Relaxed point defects in Al2HfO5 (Cmcm)

Each is one defect in a periodic cell, named by the atoms that it adds and removes. Nearby atoms may have rearranged, and its site needn't be the most stable one. Unless it was free, the lattice is the bulk crystal's, which may come from another functional.

N in place of one O atom (Al20Hf10NO49, charge +1, atomic moments summing to 1.4 μB), loosely relaxed in r2SCAN:
80
Lattice="0 -9.5151 0 0 0 10.2164 -9.086 -4.7576 0" pbc="T T T"
Al -3.599 -8.258 0.383
Al -5.48 -3.497 0.391
Al -9.083 -13.008 0.538
Al -7.231 -8.191 0.539
Al -1.845 -3.432 0.54
O -9.08 -7.742 0.603
O -5.357 -7.704 0.617
O -3.719 -2.948 0.613
O -7.264 -12.467 0.692
O -1.818 -7.709 0.694
O -3.678 -9.908 1.099
O -5.399 -5.149 1.107
O -7.253 -9.896 1.208
O -9.08 -5.179 1.157
O -1.826 -5.139 1.209
O -7.243 -7.395 2.395
O -1.834 -2.635 2.387
Hf -3.634 -11.291 2.514
Hf -9.082 -6.629 2.495
Hf -5.444 -6.533 2.522
O -9.082 -12.189 2.603
Hf -7.258 -11.291 2.605
Hf -1.821 -6.534 2.608
O -5.455 -12.111 2.738
O -3.624 -7.35 2.751
O -3.556 -9.879 3.904
O -9.083 -5.231 3.908
O -5.523 -5.123 3.912
O -7.243 -9.887 3.997
O -1.831 -5.13 3.999
Al -9.08 -13.075 4.438
O -9.085 -7.735 4.449
O -3.557 -2.929 4.45
O -7.339 -12.427 4.525
O -5.522 -7.686 4.456
O -1.735 -7.671 4.526
Al -3.661 -8.184 4.56
Al -5.416 -3.429 4.564
Al -7.273 -8.227 4.7
Al -1.806 -3.471 4.704
Al -3.577 -10.793 5.529
Al -5.501 -6.039 5.543
Al -9.083 -6.036 5.567
O -5.367 -11.331 5.706
N -9.08 -10.914 5.714
Al -7.137 -10.804 5.651
O -3.707 -6.573 5.703
Al -1.938 -6.048 5.652
O -7.309 -6.56 5.796
O -1.774 -1.802 5.797
O -9.08 -13.815 6.18
O -3.65 -9.122 6.202
O -5.425 -4.364 6.207
O -7.188 -9.113 6.319
O -1.893 -4.356 6.321
O -7.303 -11.707 7.446
O -1.774 -6.951 7.441
Hf -3.626 -7.742 7.608
Hf -5.451 -2.985 7.614
Hf -9.082 -12.583 7.712
Hf -7.256 -7.721 7.733
O -5.436 -6.893 7.722
Hf -1.821 -2.964 7.735
O -3.642 -2.139 7.746
O -9.081 -6.885 7.798
O -3.598 -9.157 8.993
O -5.484 -4.398 9
O -9.084 -13.914 9.096
O -7.259 -9.14 9.109
O -1.816 -4.383 9.11
O -5.529 -11.345 9.521
O -3.552 -6.587 9.516
O -9.084 -11.352 9.582
O -7.232 -6.576 9.622
O -1.841 -1.819 9.625
Al -3.671 -10.849 9.673
Al -9.081 -6.118 9.726
Al -5.407 -6.087 9.683
Al -7.281 -10.79 9.825
Al -1.798 -6.032 9.827

N in place of one O atom (Al20Hf10NO49, charge +3), loosely relaxed in r2SCAN:
80
Lattice="0 -9.5151 0 0 0 10.2164 -9.086 -4.7576 0" pbc="T T T"
Al -5.498 -3.517 0.333
Al -3.589 -8.251 0.368
Al -7.216 -8.187 0.524
Al -1.891 -3.439 0.507
Al -0.011 -8.222 0.592
O -5.317 -7.7 0.599
O -0.076 -2.969 0.585
O -3.735 -2.926 0.646
O -7.249 -12.447 0.665
O -1.857 -7.675 0.747
O -3.693 -9.887 1.139
O -5.357 -5.144 1.06
O -7.25 -9.886 1.212
O -1.851 -5.102 1.231
O -0.022 -0.414 1.158
O -7.218 -7.373 2.289
Hf -9.04 -6.632 2.446
Hf -3.698 -11.285 2.542
O -0.019 -7.451 2.506
Hf -5.428 -6.513 2.473
O -1.85 -2.65 2.54
Hf -7.311 -11.265 2.618
Hf -1.82 -6.518 2.617
O -5.518 -12.078 2.822
O -3.602 -7.322 2.838
O -3.548 -9.924 3.947
O -5.613 -5.11 3.877
O -0.002 -0.515 3.895
O -7.383 -9.888 4.025
O -1.872 -5.093 4.192
O -9.022 -7.756 4.349
Al -1.792 -3.318 4.303
Al -9.083 -13.151 4.432
O -5.548 -7.684 4.395
O -1.635 -7.636 4.52
O -3.587 -2.968 4.455
O -7.506 -12.327 4.601
Al -3.764 -8.246 4.55
Al -5.444 -3.427 4.557
Al -7.248 -8.243 4.707
Al -9.064 -6.091 5.537
Al -5.554 -6.035 5.481
Al -3.616 -10.881 5.609
Al -2.006 -6.256 5.589
O -5.424 -11.362 5.661
Al -7.158 -10.769 5.675
O -3.76 -6.589 5.707
O -7.321 -6.598 5.801
O -1.71 -2.046 5.76
N -0.28 -5.479 6.113
O -3.63 -9.155 6.196
O -0.055 -9.124 6.176
O -5.47 -4.387 6.181
O -6.945 -9.103 6.307
O -0.412 -4.429 6.771
O -1.775 -6.998 7.317
O -7.377 -11.72 7.372
O -3.631 -2.206 7.47
Hf -3.665 -7.779 7.616
Hf -5.49 -2.988 7.567
Hf -0.017 -7.905 7.72
Hf -7.29 -7.758 7.73
O -5.464 -6.943 7.8
Hf -1.78 -2.87 7.793
O -9.076 -6.778 7.866
O -3.589 -9.188 9
O -5.488 -4.402 8.951
O -1.884 -4.392 9.049
O -7.299 -9.156 9.114
O -0.03 -9.146 9.148
O -5.513 -11.346 9.456
O -3.513 -6.601 9.464
O -7.235 -6.595 9.65
O -0.039 -6.594 9.576
Al -5.404 -6.105 9.632
O -1.919 -1.825 9.566
Al -9.05 -6.102 9.725
Al -7.301 -10.796 9.832
Al -3.729 -10.817 9.762
Al -1.808 -6.026 9.85

N in place of one O atom (Al20Hf10NO49, atomic moments summing to 0.7 μB), loosely relaxed in r2SCAN:
80
Lattice="0 -9.5151 0 0 0 10.2164 -9.086 -4.7576 0" pbc="T T T"
Al -7.281 -8.252 0.388
Al 0 -8.229 0.434
Al -1.805 -3.494 0.388
O -7.284 -12.477 0.623
Al -3.66 -8.185 0.562
O -1.801 -7.719 0.622
Al -5.424 -3.427 0.562
O 0 -2.955 0.639
O -5.532 -7.703 0.67
O -3.554 -2.945 0.671
O -7.292 -9.906 1.09
O -1.794 -5.148 1.09
O 0.001 -0.395 1.149
O -3.585 -9.885 1.222
O -5.5 -5.128 1.221
O -5.444 -12.117 2.395
O -3.643 -7.359 2.393
Hf -7.26 -11.297 2.484
Hf -1.827 -6.539 2.484
Hf -3.637 -11.293 2.609
O -0.001 -7.38 2.616
Hf -5.45 -6.534 2.608
Hf 0.001 -1.817 2.554
O -7.26 -7.367 2.706
O -1.825 -2.609 2.706
O -7.184 -9.875 3.868
O -1.9 -5.118 3.869
O 0 -0.414 3.929
O -3.678 -9.903 4.018
O -5.407 -5.146 4.018
O -7.254 -12.459 4.41
O -1.833 -7.702 4.41
Al -0.001 -8.235 4.462
O -5.38 -7.698 4.501
O 0.001 -2.968 4.473
O -3.705 -2.942 4.502
Al -7.258 -8.174 4.552
Al -1.826 -3.417 4.553
Al -3.614 -8.251 4.73
Al -5.472 -3.493 4.729
Al -7.234 -10.776 5.469
Al -1.851 -6.019 5.47
Al 0 -1.286 5.603
Al -3.659 -10.849 5.664
O -7.263 -6.552 5.701
Al -5.427 -6.091 5.663
O -1.823 -1.794 5.7
O -5.512 -11.345 5.801
O -3.573 -6.586 5.802
N 0.001 -6.447 5.813
O -7.264 -9.123 6.195
O -0.001 -9.031 6.185
O -1.818 -4.365 6.196
O -3.607 -9.154 6.334
O -5.481 -4.396 6.333
O -5.456 -6.911 7.541
O -3.629 -2.153 7.54
O 0 -2.112 7.536
Hf -7.277 -7.729 7.595
Hf -1.81 -2.972 7.595
Hf -3.643 -7.747 7.734
Hf -0.001 -7.695 7.676
Hf -5.441 -2.99 7.734
O -7.245 -11.7 7.905
O -1.84 -6.94 7.903
O 0 -9.156 9.035
O -7.265 -9.144 8.994
O -1.822 -4.387 8.993
O -3.674 -9.136 9.135
O -5.412 -4.378 9.134
O -7.284 -6.579 9.528
O -1.802 -1.821 9.529
O -5.379 -11.332 9.635
O -3.707 -6.575 9.635
O 0 -6.564 9.603
Al -7.26 -10.859 9.669
Al -1.827 -6.101 9.668
Al 0 -1.289 9.738
Al -3.6 -10.797 9.828
Al -5.486 -6.04 9.827

N in place of one O atom (Al20Hf10NO49, charge +2, atomic moments summing to 0.7 μB), loosely relaxed in r2SCAN:
80
Lattice="0 -9.5151 0 0 0 10.2164 -9.086 -4.7576 0" pbc="T T T"
Al -3.675 -8.242 0.437
Al -7.269 -8.197 0.509
Al -5.437 -3.467 0.478
Al -1.825 -3.434 0.515
O -9.084 -7.682 0.641
O -3.641 -2.956 0.645
O -7.269 -12.449 0.691
O -5.455 -7.708 0.666
O -1.856 -7.691 0.691
Al -0.014 -8.065 0.753
O -0.005 -0.318 0.904
O -3.652 -9.901 1.125
O -7.279 -9.884 1.181
O -5.45 -5.138 1.159
O -1.834 -5.128 1.181
Hf -3.618 -11.284 2.53
O -7.327 -7.316 2.517
O -1.777 -2.557 2.482
Hf -0.01 -1.674 2.503
O -5.432 -12.13 2.611
Hf -7.202 -11.257 2.573
O -0.01 -7.376 2.554
Hf -5.485 -6.527 2.568
Hf -1.904 -6.499 2.578
O -3.673 -7.364 2.678
O -3.613 -9.888 3.929
O -7.285 -9.884 3.959
O -5.497 -5.136 3.962
O -1.809 -5.125 3.96
O -0.012 -0.302 4.098
Al -0.004 -8.053 4.376
O -0.022 -2.903 4.416
O -7.274 -12.444 4.461
O -5.523 -7.701 4.477
O -1.811 -7.689 4.465
O -3.589 -2.939 4.454
Al -7.307 -8.205 4.631
Al -3.682 -8.194 4.576
Al -5.418 -3.451 4.602
Al -1.81 -3.454 4.64
Al -7.206 -10.815 5.583
Al -3.617 -10.799 5.559
Al -5.49 -6.06 5.61
Al -1.888 -6.06 5.583
Al -0.018 -1.381 5.601
O -5.419 -11.329 5.716
O -3.668 -6.57 5.7
O -0.002 -6.64 5.721
O -7.323 -6.576 5.794
O -1.808 -1.82 5.802
O -3.635 -9.121 6.228
O -7.313 -9.152 6.251
O -5.458 -4.363 6.253
O -1.806 -4.394 6.255
N -0.016 -9.409 6.914
O -7.234 -11.56 7.626
Hf -3.654 -7.735 7.627
Hf -0.009 -7.428 7.649
O -5.451 -6.89 7.618
O -1.867 -6.803 7.618
Hf -7.239 -7.799 7.677
Hf -5.448 -2.98 7.658
Hf -1.865 -3.042 7.689
O -3.654 -2.138 7.73
O -0.008 -2.362 7.826
O -0.004 -9.414 8.306
O -3.637 -9.134 9.029
O -7.262 -9.161 9.101
O -5.482 -4.374 9.06
O -1.829 -4.405 9.104
O -5.462 -11.344 9.603
O -0.017 -6.689 9.619
O -7.251 -6.574 9.563
O -3.66 -6.588 9.58
O -1.829 -1.814 9.571
Al -0.002 -1.453 9.613
Al -3.638 -10.832 9.691
Al -5.464 -6.053 9.741
Al -7.215 -10.814 9.787
Al -1.899 -6.055 9.786

N in place of one O atom (Al20Hf10NO49, charge -1), loosely relaxed in r2SCAN:
80
Lattice="0 -9.5151 0 0 0 10.2164 -9.086 -4.7576 0" pbc="T T T"
Al -7.292 -8.251 0.383
Al -1.786 -3.494 0.381
Al -9.081 -12.931 0.488
Al -3.668 -8.174 0.545
Al -5.409 -3.418 0.545
O -7.238 -12.471 0.589
O -1.838 -7.713 0.59
O -9.083 -7.696 0.664
O -5.547 -7.698 0.663
O -3.53 -2.939 0.663
O -7.262 -9.898 1.092
O -1.817 -5.141 1.092
O -3.579 -9.88 1.205
O -9.081 -5.133 1.184
O -5.497 -5.123 1.204
O -9.083 -12.103 2.351
O -5.425 -12.113 2.361
O -3.654 -7.356 2.363
Hf -7.262 -11.316 2.483
Hf -1.818 -6.557 2.483
Hf -3.63 -11.289 2.595
Hf -9.08 -6.517 2.609
Hf -5.447 -6.53 2.594
O -7.265 -7.342 2.739
O -1.811 -2.582 2.741
O -7.225 -9.882 3.868
O -1.852 -5.124 3.869
O -3.705 -9.909 4.008
O -5.373 -5.151 4.007
O -9.081 -5.127 3.993
O -7.238 -12.503 4.339
O -1.839 -7.746 4.338
O -9.082 -7.722 4.51
O -5.356 -7.697 4.487
O -3.723 -2.94 4.487
Al -7.239 -8.179 4.554
Al -1.839 -3.421 4.554
Al -9.082 -12.98 4.741
Al -3.592 -8.251 4.713
Al -5.486 -3.494 4.715
Al -7.324 -10.78 5.477
Al -1.755 -6.022 5.478
Al -9.081 -6.099 5.631
Al -3.682 -10.852 5.652
O -7.23 -6.565 5.696
Al -5.397 -6.093 5.65
O -1.847 -1.808 5.695
N -9.082 -11.36 5.784
O -5.549 -11.354 5.793
O -3.529 -6.596 5.793
O -7.2 -9.117 6.19
O -1.878 -4.359 6.19
O -9.084 -13.947 6.326
O -3.606 -9.156 6.32
O -5.473 -4.399 6.321
O -9.083 -6.94 7.502
O -5.443 -6.894 7.549
O -3.634 -2.137 7.546
Hf -7.26 -7.739 7.586
Hf -1.82 -2.982 7.585
Hf -9.081 -12.425 7.652
Hf -3.63 -7.739 7.72
Hf -5.446 -2.981 7.72
O -7.232 -11.7 7.934
O -1.845 -6.943 7.935
O -7.261 -9.142 8.995
O -1.818 -4.386 8.993
O -9.081 -13.88 9.083
O -3.684 -9.132 9.119
O -5.393 -4.374 9.118
O -7.295 -6.569 9.521
O -1.783 -1.811 9.52
O -9.082 -11.295 9.613
O -5.352 -11.324 9.622
O -3.725 -6.567 9.622
Al -7.252 -10.863 9.675
Al -1.827 -6.106 9.674
Al -3.586 -10.792 9.808
Al -9.081 -6.007 9.771
Al -5.491 -6.035 9.805

Be in place of one Al atom (Al19BeHf10O50, charge -1), loosely relaxed in r2SCAN:
80
Lattice="0 -9.5151 0 0 0 10.2164 -9.086 -4.7576 0" pbc="T T T"
Be -0.016 -8.429 0.423
Al -7.286 -8.194 0.489
Al -3.539 -8.183 0.517
Al -5.545 -3.423 0.513
Al -1.803 -3.438 0.491
O -7.466 -12.422 0.636
O -5.462 -7.69 0.597
O -1.609 -7.667 0.647
O -3.621 -2.934 0.605
O -0.003 -2.931 0.679
O -3.59 -9.896 1.133
O -5.494 -5.136 1.129
O -7.351 -9.87 1.19
O -1.735 -5.112 1.199
O -0.004 -0.348 1.201
O -5.478 -12.127 2.364
O -3.606 -7.37 2.351
Hf -3.65 -11.308 2.505
Hf -5.436 -6.55 2.499
Hf -7.311 -11.326 2.557
O -7.267 -7.364 2.568
Hf -1.775 -6.573 2.566
O -1.819 -2.605 2.578
Hf 0 -1.753 2.575
O -9.084 -12.106 2.91
O -3.661 -9.89 3.921
O -5.422 -5.131 3.913
O -7.211 -9.924 3.971
O -9.084 -5.156 4.001
O -1.873 -5.165 3.975
O -5.424 -7.712 4.387
O -3.661 -2.953 4.398
O -7.177 -12.48 4.498
O -9.081 -7.72 4.502
O -1.91 -7.719 4.502
Al -9.078 -12.95 4.628
Al -7.249 -8.233 4.608
Al -1.832 -3.474 4.609
Al -3.662 -8.238 4.685
Al -5.426 -3.477 4.678
Al -3.636 -10.803 5.52
Al -5.449 -6.04 5.509
Al -7.241 -10.855 5.632
Al -9.083 -6.08 5.643
Al -1.844 -6.1 5.634
O -9.081 -11.323 5.7
O -7.199 -6.582 5.736
O -1.88 -1.824 5.734
O -5.373 -11.344 5.771
O -3.723 -6.588 5.773
O -9.078 -13.893 6.267
O -3.691 -9.159 6.282
O -7.204 -9.135 6.262
O -5.401 -4.399 6.277
O -1.877 -4.377 6.264
O -1.841 -6.944 7.442
O -7.243 -11.691 7.477
O -9.084 -6.93 7.486
Hf -9.084 -12.466 7.679
Hf -7.26 -7.74 7.672
Hf -3.635 -7.74 7.69
Hf -5.453 -2.981 7.688
Hf -1.822 -2.983 7.672
O -3.636 -2.145 7.841
O -5.448 -6.903 7.863
O -7.246 -9.115 9.08
O -3.579 -9.128 9.082
O -0.009 -9.093 9.098
O -5.5 -4.369 9.08
O -1.842 -4.358 9.083
O -0.006 -6.345 9.283
O -5.539 -11.331 9.611
O -7.333 -6.554 9.576
O -3.531 -6.576 9.612
O -1.758 -1.799 9.574
Al -3.628 -10.836 9.695
Al -5.457 -6.08 9.691
Al -7.364 -10.797 9.796
Al -1.721 -6.033 9.812
Al -0.002 -1.235 9.816

Be in place of one Al atom (Al19BeHf10O50, charge +1), loosely relaxed in r2SCAN:
80
Lattice="0 -9.5151 0 0 0 10.2164 -9.086 -4.7576 0" pbc="T T T"
Be -8.695 -13.309 0.374
Al -7.394 -8.28 0.391
O -0.841 -7.376 0.385
Al -1.829 -3.453 0.427
Al -3.927 -8.271 0.521
Al -5.431 -3.462 0.537
O -7.307 -12.485 0.587
O -5.636 -7.744 0.636
O -0.055 -2.963 0.7
O -3.576 -2.931 0.655
O -7.326 -9.934 1.111
O -5.525 -5.18 1.133
O -1.878 -5.134 1.073
O -3.59 -9.897 1.188
O -9.029 -5.128 1.158
O -3.533 -7.36 2.138
O -5.456 -12.15 2.399
Hf -7.294 -11.345 2.509
Hf -5.411 -6.551 2.534
Hf -1.766 -6.464 2.513
Hf -3.652 -11.298 2.605
Hf -9.08 -6.507 2.594
O -7.251 -7.321 2.727
O -1.827 -2.586 2.707
O -0.023 -7.304 2.891
O -7.22 -9.887 3.87
O -5.369 -5.129 3.928
O -1.886 -5.122 3.918
O -3.697 -9.903 4.016
O -0.005 -0.37 3.98
O -5.323 -7.685 4.411
O -7.222 -12.457 4.468
Al -7.237 -8.179 4.537
O -9.077 -7.7 4.507
O -1.924 -7.666 4.496
O -3.714 -2.933 4.497
Al -0.02 -8.174 4.583
Al -1.833 -3.404 4.571
Al -5.473 -3.476 4.687
Al -3.624 -8.275 4.772
Al -7.277 -10.78 5.473
Al -5.413 -6.034 5.529
Al -9.073 -6.076 5.611
Al -1.846 -6.031 5.558
Al -3.693 -10.848 5.656
O -7.172 -6.582 5.718
O -1.862 -1.789 5.704
O -5.523 -11.329 5.829
O -0.003 -6.563 5.762
O -3.656 -6.56 5.888
O -7.223 -9.13 6.19
O -0.017 -9.116 6.241
O -1.837 -4.357 6.217
O -5.485 -4.393 6.291
O -3.655 -9.161 6.359
O -9.078 -6.896 7.459
Hf -7.283 -7.764 7.608
Hf -1.831 -2.92 7.57
O -3.662 -2.128 7.618
Hf -0.019 -7.793 7.664
Hf -3.652 -7.741 7.734
Hf -5.476 -2.983 7.704
O -1.829 -6.89 7.813
O -7.322 -11.707 7.932
O -5.47 -6.942 7.895
O -7.398 -9.196 9.005
O -1.901 -4.301 8.992
O -8.935 -13.913 9.05
O -3.676 -9.153 9.13
O -5.401 -4.39 9.09
O -7.38 -6.624 9.542
O -1.784 -1.784 9.521
O -5.404 -11.336 9.625
O -0.144 -6.414 9.641
Al -1.953 -5.951 9.588
Al -7.22 -10.882 9.714
O -3.616 -6.681 9.709
Al -5.555 -6.089 9.694
Al -3.606 -10.837 9.769
Al -0.02 -1.277 9.777

Be in place of one Al atom (Al19BeHf10O50, charge +3), loosely relaxed in r2SCAN:
80
Lattice="0 -9.5151 0 0 0 10.2164 -9.086 -4.7576 0" pbc="T T T"
Al -7.395 -8.273 0.387
Al -5.389 -3.507 0.437
Al -3.934 -8.279 0.507
O -5.642 -7.719 0.588
Al -1.818 -3.474 0.559
O -7.212 -12.499 0.679
O -3.605 -2.973 0.691
O -0.028 -2.955 0.738
O -7.293 -9.934 1.076
O -1.789 -5.267 1.06
O -5.505 -5.18 1.09
Be -8.563 -13.193 1.192
O -3.625 -9.901 1.19
O -8.932 -5.159 1.233
O -3.531 -7.351 2.146
Hf -7.255 -11.271 2.523
O -0.033 -7.441 2.453
Hf -5.423 -6.549 2.505
Hf -3.625 -11.288 2.622
Hf -1.811 -6.455 2.624
O -1.823 -2.672 2.597
O -5.453 -12.092 2.673
O -7.244 -7.347 2.721
Hf -9.077 -6.596 2.66
O -7.287 -9.835 3.864
O -5.387 -5.108 3.863
O -3.622 -9.88 4.008
O -1.878 -5.109 3.998
O -0.02 -0.388 4.001
O -7.341 -12.417 4.427
O -5.325 -7.678 4.383
O -1.844 -7.656 4.5
O -3.651 -2.919 4.52
O -0.002 -2.935 4.528
Al -0.022 -8.23 4.599
Al -7.215 -8.145 4.553
Al -5.472 -3.416 4.559
Al -1.837 -3.397 4.659
Al -3.618 -8.256 4.764
Al -7.256 -10.736 5.443
Al -5.42 -5.998 5.465
Al -3.666 -10.834 5.644
O -7.168 -6.569 5.713
Al -9.066 -6.07 5.654
Al -1.895 -5.99 5.66
O -1.835 -1.759 5.739
O -9.083 -11.252 5.771
O -5.53 -11.32 5.757
O -3.678 -6.564 5.84
O -7.201 -9.113 6.19
O -5.5 -4.358 6.197
O -9.061 -13.851 6.293
O -3.651 -9.15 6.344
O -1.842 -4.317 6.292
Hf -0.019 -7.598 7.501
O -9.069 -6.821 7.478
Hf -7.295 -7.746 7.609
Hf -5.451 -3.004 7.629
Hf -1.813 -2.856 7.629
O -3.661 -2.111 7.619
Hf -3.663 -7.755 7.727
O -1.86 -6.762 7.69
O -5.471 -6.969 7.94
O -7.302 -11.733 7.973
O -7.449 -9.198 9
O -5.379 -4.413 9.02
O -3.676 -9.161 9.12
O -0.357 -9.012 9.08
O -1.806 -4.244 9.062
O -7.426 -6.551 9.523
Al -1.982 -5.889 9.521
O -5.379 -11.367 9.611
O -0.228 -6.693 9.611
O -1.789 -1.77 9.596
Al -7.14 -10.88 9.702
O -3.545 -6.718 9.702
Al -5.587 -6.093 9.668
Al -3.606 -10.839 9.777
Al -0.046 -1.289 9.9
O -0.624 -8.03 10.147

Be in place of one Al atom (Al19BeHf10O50, atomic moments summing to 0.9 μB), loosely relaxed in r2SCAN:
80
Lattice="0 -9.5151 0 0 0 10.2164 -9.086 -4.7576 0" pbc="T T T"
Be -8.94 -13.214 0.414
Al -7.355 -8.252 0.402
Al -1.816 -3.467 0.414
Al -3.817 -8.231 0.521
O -1.3 -7.565 0.549
Al -5.487 -3.442 0.533
O -7.408 -12.449 0.591
O -5.587 -7.724 0.622
O -3.577 -2.932 0.643
O -0.034 -2.951 0.692
O -7.328 -9.904 1.12
O -5.534 -5.16 1.139
O -1.813 -5.115 1.121
O -3.577 -9.894 1.177
O -9.057 -5.127 1.185
O -3.579 -7.367 2.202
O -5.47 -12.139 2.367
Hf -7.303 -11.322 2.507
Hf -5.421 -6.548 2.53
Hf -1.763 -6.537 2.489
Hf -3.65 -11.302 2.581
Hf -9.085 -6.513 2.592
O -7.253 -7.338 2.705
O -1.826 -2.583 2.717
O -9.082 -12.07 2.906
O -7.206 -9.896 3.904
O -5.382 -5.131 3.934
O -1.871 -5.144 3.914
O -3.689 -9.905 3.996
O -9.08 -5.139 3.989
O -5.343 -7.692 4.417
O -7.2 -12.463 4.488
Al -7.237 -8.189 4.549
O -9.071 -7.711 4.513
O -1.914 -7.692 4.486
O -3.707 -2.945 4.469
Al -9.084 -12.939 4.596
Al -1.829 -3.43 4.558
Al -5.458 -3.481 4.699
Al -3.628 -8.271 4.756
Al -7.256 -10.802 5.524
Al -5.41 -6.042 5.535
Al -1.837 -6.049 5.543
Al -3.668 -10.841 5.632
Al -9.082 -6.082 5.621
O -7.174 -6.574 5.72
O -0.001 -6.567 5.745
O -1.865 -1.806 5.711
O -5.471 -11.33 5.817
O -3.655 -6.573 5.853
O -7.212 -9.128 6.207
O -0.006 -9.124 6.248
O -1.849 -4.372 6.214
O -3.654 -9.161 6.346
O -5.446 -4.399 6.298
O -9.08 -6.915 7.453
Hf -7.267 -7.736 7.61
Hf -1.818 -2.962 7.597
Hf 0 -7.768 7.668
Hf -3.638 -7.734 7.731
Hf -5.463 -2.985 7.701
O -3.644 -2.136 7.668
O -7.275 -11.682 7.79
O -1.824 -6.915 7.751
O -5.454 -6.909 7.864
O -7.305 -9.155 9.007
O -1.884 -4.355 9.01
O -9.023 -13.875 9.078
O -3.667 -9.146 9.12
O -5.438 -4.378 9.096
O -0.022 -6.298 9.415
O -7.366 -6.592 9.543
O -1.773 -1.802 9.528
O -5.435 -11.341 9.632
Al -7.264 -10.853 9.704
O -3.611 -6.641 9.689
Al -5.517 -6.082 9.697
Al -1.829 -6.038 9.686
Al -3.607 -10.836 9.755
Al -0.014 -1.248 9.803

Be in place of one Al atom (Al19BeHf10O50, charge +2, atomic moments summing to 0.9 μB), loosely relaxed in r2SCAN:
80
Lattice="0 -9.5151 0 0 0 10.2164 -9.086 -4.7576 0" pbc="T T T"
O -0.694 -7.456 0.32
Be -8.51 -13.401 0.378
Al -7.404 -8.285 0.367
Al -1.826 -3.465 0.45
Al -3.95 -8.271 0.544
Al -5.382 -3.464 0.536
O -7.241 -12.482 0.562
O -5.655 -7.75 0.63
O -0.063 -2.98 0.703
O -3.555 -2.941 0.682
O -7.319 -9.946 1.073
O -5.529 -5.179 1.121
O -1.881 -5.192 1.056
O -3.6 -9.893 1.214
O -8.949 -5.162 1.157
O -3.565 -7.356 2.135
O -5.46 -12.143 2.41
Hf -7.299 -11.338 2.492
Hf -5.433 -6.546 2.534
Hf -3.663 -11.289 2.637
Hf -9.079 -6.532 2.609
Hf -1.841 -6.436 2.583
O -7.254 -7.333 2.75
O -1.835 -2.594 2.728
O -0.069 -7.291 2.798
O -7.236 -9.878 3.842
O -5.367 -5.119 3.918
O -3.703 -9.896 4.039
O -1.935 -5.09 3.952
O -0.021 -0.365 3.964
O -7.264 -12.452 4.42
O -5.31 -7.671 4.416
Al -7.236 -8.169 4.527
Al -0.039 -8.171 4.545
O -9.081 -7.696 4.511
O -1.936 -7.648 4.496
O -3.729 -2.926 4.515
Al -1.844 -3.37 4.59
Al -5.495 -3.466 4.674
Al -3.632 -8.277 4.796
Al -7.29 -10.771 5.437
Al -5.409 -6.03 5.516
Al -9.067 -6.084 5.605
Al -1.862 -6.003 5.573
Al -3.711 -10.854 5.674
O -7.165 -6.578 5.712
O -1.859 -1.771 5.698
O -5.565 -11.334 5.82
O -0.017 -6.559 5.767
O -3.647 -6.548 5.925
O -7.23 -9.134 6.167
O -0.016 -9.116 6.218
O -1.828 -4.342 6.239
O -5.512 -4.395 6.277
O -3.661 -9.162 6.378
O -9.07 -6.871 7.444
Hf -7.287 -7.763 7.584
Hf -0.009 -7.805 7.62
Hf -1.82 -2.882 7.563
O -3.67 -2.132 7.55
Hf -5.476 -2.997 7.688
Hf -3.66 -7.748 7.752
O -5.475 -6.957 7.924
O -1.807 -6.89 7.893
O -7.333 -11.737 7.997
O -7.397 -9.205 8.983
O -1.894 -4.265 8.999
O -8.941 -13.912 9.059
O -5.372 -4.394 9.084
O -3.665 -9.151 9.153
O -7.4 -6.627 9.525
Al -2.038 -5.896 9.54
O -1.786 -1.77 9.523
O -5.346 -11.332 9.603
Al -7.118 -10.874 9.682
O -3.631 -6.682 9.714
Al -5.578 -6.094 9.683
Al -3.58 -10.824 9.808
O -0.203 -6.43 9.766
Al -0.03 -1.304 9.782

Mn in place of one Al atom (Al19Hf10MnO50, charge +4, atomic moments summing to 1.9 μB), loosely relaxed in r2SCAN:
80
Lattice="0 -9.5151 0 0 0 10.2164 -9.086 -4.7576 0" pbc="T T T"
Al -7.312 -8.237 0.437
Al -1.774 -3.479 0.448
Mn -0.002 -8.284 0.479
Al -3.771 -8.226 0.548
Al -5.317 -3.468 0.541
O -7.407 -12.582 0.586
O -1.679 -7.84 0.599
O -5.549 -7.714 0.638
O -3.54 -2.957 0.641
O -9.083 -7.675 0.69
O -7.321 -9.941 1.07
O -1.774 -5.187 1.075
O -9.072 -5.137 1.125
O -3.595 -9.906 1.167
O -5.504 -5.147 1.162
O -5.49 -12.118 2.304
O -3.597 -7.362 2.305
O -0.001 -7.398 2.428
Hf -7.281 -11.253 2.532
Hf -1.807 -6.496 2.538
Hf -3.648 -11.314 2.562
Hf -5.439 -6.554 2.559
Hf -0.001 -1.844 2.643
O -7.257 -7.386 2.685
O -1.83 -2.636 2.676
O -7.246 -9.878 3.921
O -1.833 -5.123 3.929
O -3.669 -9.887 3.96
O -5.41 -5.128 3.956
O -0.003 -0.379 3.966
O -7.28 -12.434 4.439
O -1.807 -7.678 4.444
O -5.365 -7.686 4.456
O -3.72 -2.926 4.46
O -0.001 -2.931 4.503
Al -7.235 -8.173 4.571
Al 0 -8.23 4.645
Al -1.848 -3.415 4.575
Al -3.588 -8.237 4.707
Al -5.499 -3.48 4.704
Al -7.258 -10.767 5.546
Al -3.684 -10.819 5.608
Al -5.404 -6.06 5.599
Al -1.828 -6.011 5.557
Al -0.002 -1.296 5.626
O -7.224 -6.555 5.731
O -1.86 -1.793 5.733
O -9.084 -11.306 5.778
O -5.489 -11.343 5.805
O -3.598 -6.586 5.805
O -7.233 -9.1 6.224
O -1.859 -4.34 6.226
O -3.628 -9.153 6.312
O 0 -9.117 6.298
O -5.464 -4.396 6.306
Hf -7.258 -7.694 7.617
Hf 0 -7.649 7.611
Hf -1.827 -2.934 7.62
Hf -3.627 -7.742 7.708
Hf -5.458 -2.989 7.708
O 0 -2.07 7.652
O -7.266 -11.627 7.805
O -5.425 -6.881 7.766
O -1.821 -6.856 7.791
O -3.659 -2.12 7.765
O -7.319 -9.097 9.008
O -1.769 -4.332 9.014
O -3.676 -9.15 9.111
O -0.004 -9.117 9.113
O -5.391 -4.39 9.105
Al -7.265 -10.773 9.604
O -0.009 -6.598 9.586
O -7.301 -6.548 9.554
Al -9.084 -6.146 9.648
Al -1.826 -6.006 9.604
O -1.783 -1.79 9.564
O -5.485 -11.381 9.676
Al -3.606 -10.852 9.712
O -3.598 -6.63 9.678
Al -5.479 -6.09 9.705
